Relaxed surfaces of Ge2Te3 (R-3m)

Miller indices refer to the conventional cell with roughly a = 4.0 Å, c = 28.1 Å. A slab's termination, or an adsorbate's site, needn't be the most stable one. Unless it was free, the lattice is the bulk crystal's, which may come from another functional.

A (01-18) slab (12 Ge and 18 Te atoms), relaxed in PBEsol with the first 10 atoms held:
30
Lattice="4.0145 0 0 0 13.1911 0 0 0 28.1335" pbc="T T F"
Te 0 12.548 12.076
Ge 2.007 1.301 12.369
Te 0 3.417 12.83
Ge 2.007 5.533 13.292
Te 0 7.478 13.584
Te 2.007 10.104 14.549
Ge 0 12.049 14.842
Te 2.007 0.974 15.303
Ge 0 3.09 15.765
Te 2.007 5.035 16.057
Te 0 4.753 6.9
Te 0 8.976 7.535
Ge 2.007 6.517 7.572
Te 0 12.781 8.34
Ge 2.007 10.607 8.447
Te 2.007 1.562 9.362
Ge 0 3.818 9.572
Te 2.007 5.699 10.198
Ge 0 8.01 10.848
Te 2.007 9.92 11.063
Te 0 7.662 17.071
Ge 2.007 9.572 17.286
Te 0 11.883 17.936
Ge 2.007 0.573 18.561
Te 0 2.83 18.771
Ge 0 6.975 19.687
Te 2.007 4.801 19.794
Te 2.007 8.606 20.598
Ge 0 11.065 20.561
Te 2.007 12.83 21.233

A (0 1 -1 11) slab (24 Ge and 36 Te atoms), relaxed in PBEsol:
60
Lattice="8.0289 0 0 2.0072 15.829 0 0 0 26.6261" pbc="T T F"
Te 4.021 2.72 7.005
Te 8.037 0.417 7.069
Te 8.018 9.386 7.745
Te 4.021 9.394 7.783
Ge 1.731 2.127 8.193
Ge 6.318 2.135 8.181
Te 8.042 4.201 8.383
Ge 1.993 11.046 8.729
Ge 6.032 11.06 8.718
Te 4.004 13.212 8.909
Te 8.037 13.215 8.902
Te 2.093 6.339 9.652
Te 5.934 6.333 9.662
Ge 2.009 15.016 9.878
Ge 6.018 14.892 10.002
Ge 8.021 8.138 10.256
Ge 4.022 8.295 10.368
Te 2.037 1.095 10.611
Te 5.99 1.088 10.592
Te 1.985 10.157 11.263
Te 6.038 10.175 11.256
Ge 3.988 12.197 11.949
Te 8.027 3.528 11.982
Te 4.016 3.596 11.954
Ge 8.053 12.247 12.001
Ge 1.991 5.506 12.264
Ge 6.038 5.513 12.28
Te 2.015 14.13 12.526
Te 6.007 14.096 12.563
Te 4.017 7.415 13.33
Te 8.026 7.443 13.296
Te 2 0.729 14.1
Te 6.037 0.763 14.063
Ge 6.006 9.346 14.346
Ge 2.024 9.353 14.362
Ge 3.99 2.612 14.625
Te 4.016 11.33 14.644
Ge 8.055 2.662 14.677
Te 8.028 11.263 14.672
Te 2.029 4.702 15.363
Te 6.006 4.684 15.37
Te 1.978 13.764 16.016
Te 6.054 13.771 16.034
Ge 8.021 6.564 16.258
Ge 4.023 6.721 16.37
Ge 8.033 15.796 16.624
Ge 4.013 15.672 16.748
Te 1.922 8.52 16.974
Te 6.109 8.525 16.964
Te 4.006 1.644 17.724
Te 8.04 1.647 17.717
Ge 2.021 3.813 17.897
Ge 6.012 3.799 17.908
Te 4.001 10.658 18.243
Ge 2.284 12.732 18.433
Ge 5.726 12.723 18.445
Te 8.022 5.465 18.843
Te 4.025 5.473 18.881
Te 8.023 12.139 19.621
Te 4.007 14.442 19.557

A (0001) slab (4 Ge and 6 Te atoms), relaxed in PBEsol with the first 4 atoms held:
10
Lattice="4.0145 0 0 -2.0072 3.4766 0 0 0 30.4808" pbc="T T F"
Ge 0 0 12.378
Te 2.007 1.159 13.967
Te 0 2.318 16.514
Ge 0 0 18.103
Te 0 0 7.169
Ge 2.007 1.159 8.701
Te 0 2.318 10.59
Te 2.007 1.159 19.891
Ge 0 2.318 21.78
Te 0 0 23.312

A (11-26) slab (24 Ge and 36 Te atoms), relaxed in PBEsol:
60
Lattice="10.4662 0 0 -3.0796 13.5612 0 0 0 25.3327" pbc="T T F"
Te 8.284 1.372 6.622
Ge 1.217 2.685 7.731
Te 4.838 4.694 7.668
Te 3.24 11.293 7.738
Ge -0.502 9.414 7.8
Te 0.382 11.982 8.086
Te 9.143 3.53 8.203
Te 2.08 5.212 8.167
Ge 6.204 7.227 8.279
Ge 7.222 0.066 8.534
Te 7.43 10.021 8.59
Te 3.857 7.929 9.47
Te 5.046 1.172 9.571
Ge -1.95 12.588 9.634
Ge -0.335 5.907 9.77
Ge 6.052 3.804 10.003
Te 1.891 1.699 10.227
Te 0.424 8.475 10.209
Ge 4.692 10.477 10.172
Te 7.413 6.38 10.595
Te 5.844 13.222 10.577
Ge 8.378 9.106 11.342
Ge -0.527 2.333 11.443
Te 3.859 4.38 11.493
Te 2.36 11.122 11.477
Ge 6.152 0.268 11.948
Ge 4.705 6.99 11.911
Te -1.076 11.661 12.001
Te 0.449 4.92 12.137
Te 7.351 2.873 12.678
Te 5.883 9.64 12.655
Te 2.318 7.593 13.196
Te 3.843 0.851 13.332
Ge 8.529 5.522 13.421
Ge 7.082 12.244 13.385
Te -1.091 8.132 13.84
Te 0.407 1.391 13.856
Ge 3.294 10.18 13.89
Ge 4.855 3.407 13.991
Te 5.821 6.132 14.738
Te 4.309 12.852 14.756
Te 2.343 4.037 15.124
Te 0.876 10.814 15.106
Ge 8.541 2.035 15.161
Ge 7.181 8.708 15.33
Ge 3.102 6.606 15.563
Ge 1.637 13.485 15.699
Te -2.279 11.34 15.761
Te 9.376 4.584 15.863
Te 5.804 2.491 16.743
Ge 6.012 12.446 16.799
Ge 7.029 5.285 17.054
Te 4.091 8.982 17.13
Te 2.385 0.53 17.246
Te 0.687 7.301 17.165
Ge 3.269 3.099 17.533
Te 9.993 1.219 17.595
Ge 1.55 9.827 17.602
Te 8.395 7.818 17.665
Te 4.949 11.14 18.711
